Relaxed structures: Fm-3m Cu(110) on Fm-3m SrS(100)

6 cells of Cu(110) on 3 of SrS(100), with [1-1-2] along [011]; the film is strained by +3.4% and −2.5% in the plane and +0.5% along its normal. The learned potential PET-MAD placed the film on the substrate, for up to three pairs of terminations. DFT then relaxed up to 6 Å on each side of the interface, with the rest of the substrate held and the rest of the film rigid, and the same atoms of each slab alone.

The interface (Cu60S18Sr18), relaxed in r2SCAN+rVV10:
96
Lattice="4.2603 0 0 0 12.7808 0 0 0 43.2" pbc="T T F"
S 0.004 0.003 7.324
S 0.004 4.264 7.324
S 0.004 8.524 7.324
Sr 2.134 2.133 7.37
Sr 2.134 6.393 7.37
Sr 2.134 10.653 7.37
Sr 0.005 0.004 10.311
S 2.133 2.134 10.327
Sr 0.005 4.264 10.311
S 2.133 6.395 10.327
Sr 0.005 8.524 10.311
S 2.133 10.655 10.327
S 0 0 13.333
Sr 2.13 2.13 13.333
S 0 4.26 13.333
Sr 2.13 6.39 13.333
S 0 8.521 13.333
Sr 2.13 10.651 13.333
Sr 0 0 16.346
S 2.13 2.13 16.346
Sr 0 4.26 16.346
S 2.13 6.39 16.346
Sr 0 8.521 16.346
S 2.13 10.651 16.346
S 4.26 0.008 19.346
S 4.258 4.242 19.343
S 4.259 8.515 19.326
Sr 2.129 2.124 19.362
Sr 2.13 6.411 19.353
Sr 2.128 10.621 19.355
Sr 0.082 4.274 22.299
S 2.107 6.434 22.32
S 2.148 10.584 22.322
Sr 4.168 12.749 22.308
Sr 0 8.508 22.371
S 2.13 2.119 22.509
Cu 1.609 7.14 24.573
Cu 2.653 9.865 24.565
Cu 1.497 1.063 24.708
Cu 2.805 3.134 24.709
Cu 0.119 11.644 24.948
Cu 4.2 5.312 24.956
Cu 3.605 7.483 25.848
Cu 0.671 9.461 25.839
Cu 3.631 1.026 25.913
Cu 0.674 3.161 25.921
Cu 2.107 5.2 26.023
Cu 2.204 11.783 26.026
Cu 1.461 7.393 27.106
Cu 2.822 9.572 27.097
Cu 1.462 1.058 27.205
Cu 2.839 3.129 27.204
Cu 4.253 5.31 27.316
Cu 0.052 11.649 27.31
Cu 3.564 7.446 28.425
Cu 0.724 9.516 28.423
Cu 3.583 1.016 28.468
Cu 0.716 3.161 28.471
Cu 2.134 5.291 28.505
Cu 2.166 11.668 28.504
Cu 1.441 1.025 29.712
Cu 2.856 3.151 29.712
Cu 0.008 5.296 29.748
Cu 1.434 7.423 29.684
Cu 2.857 9.536 29.682
Cu 0.029 11.661 29.745
Cu 3.567 1.023 30.978
Cu 0.727 3.153 30.978
Cu 2.147 5.283 30.978
Cu 3.567 7.413 30.978
Cu 0.727 9.543 30.978
Cu 2.147 11.673 30.978
Cu 1.438 1.022 32.22
Cu 2.858 3.152 32.22
Cu 0.017 5.282 32.22
Cu 1.438 7.412 32.22
Cu 2.858 9.543 32.22
Cu 0.017 11.673 32.22
Cu 3.568 1.026 33.463
Cu 0.728 3.156 33.463
Cu 2.148 5.287 33.463
Cu 3.568 7.417 33.463
Cu 0.728 9.547 33.463
Cu 2.148 11.677 33.463
Cu 1.437 1.022 34.754
Cu 2.857 3.153 34.754
Cu 0.017 5.283 34.754
Cu 1.437 7.413 34.754
Cu 2.857 9.543 34.754
Cu 0.017 11.673 34.754
Cu 3.567 1.022 35.898
Cu 0.726 3.153 35.898
Cu 2.146 5.283 35.898
Cu 3.567 7.413 35.898
Cu 0.726 9.543 35.898
Cu 2.146 11.673 35.898

The strained slab of Fm-3m Cu(110) alone (Cu60), relaxed in r2SCAN+rVV10:
60
Lattice="4.2603 0 0 0 12.7808 0 0 0 25.6" pbc="T T F"
Cu 1.438 1.023 7.225
Cu 2.86 3.152 7.224
Cu 0.018 5.284 7.224
Cu 1.438 7.413 7.225
Cu 2.859 9.542 7.225
Cu 0.018 11.673 7.224
Cu 3.569 1.022 8.361
Cu 0.729 3.153 8.361
Cu 2.148 5.281 8.361
Cu 3.568 7.411 8.362
Cu 0.729 9.543 8.361
Cu 2.149 11.672 8.361
Cu 1.438 1.022 9.671
Cu 2.859 3.151 9.671
Cu 0.018 5.281 9.671
Cu 1.438 7.412 9.672
Cu 2.858 9.542 9.672
Cu 0.018 11.672 9.671
Cu 3.568 1.021 10.915
Cu 0.728 3.151 10.915
Cu 2.148 5.281 10.915
Cu 3.568 7.411 10.916
Cu 0.728 9.541 10.915
Cu 2.148 11.672 10.915
Cu 1.438 1.02 12.17
Cu 2.858 3.151 12.17
Cu 0.018 5.281 12.17
Cu 1.438 7.411 12.17
Cu 2.858 9.541 12.17
Cu 0.018 11.671 12.17
Cu 3.568 1.021 13.426
Cu 0.728 3.151 13.426
Cu 2.148 5.281 13.426
Cu 3.568 7.411 13.426
Cu 0.728 9.541 13.426
Cu 2.148 11.671 13.426
Cu 1.438 1.02 14.667
Cu 2.858 3.15 14.667
Cu 0.018 5.28 14.667
Cu 1.438 7.41 14.667
Cu 2.858 9.54 14.667
Cu 0.018 11.671 14.667
Cu 3.569 1.024 15.91
Cu 0.729 3.154 15.91
Cu 2.149 5.284 15.91
Cu 3.569 7.415 15.91
Cu 0.729 9.545 15.91
Cu 2.149 11.675 15.91
Cu 1.438 1.02 17.202
Cu 2.858 3.151 17.202
Cu 0.018 5.281 17.202
Cu 1.438 7.411 17.202
Cu 2.858 9.541 17.202
Cu 0.018 11.671 17.202
Cu 3.567 1.02 18.346
Cu 0.727 3.151 18.346
Cu 2.147 5.281 18.346
Cu 3.567 7.411 18.346
Cu 0.727 9.541 18.346
Cu 2.147 11.671 18.346
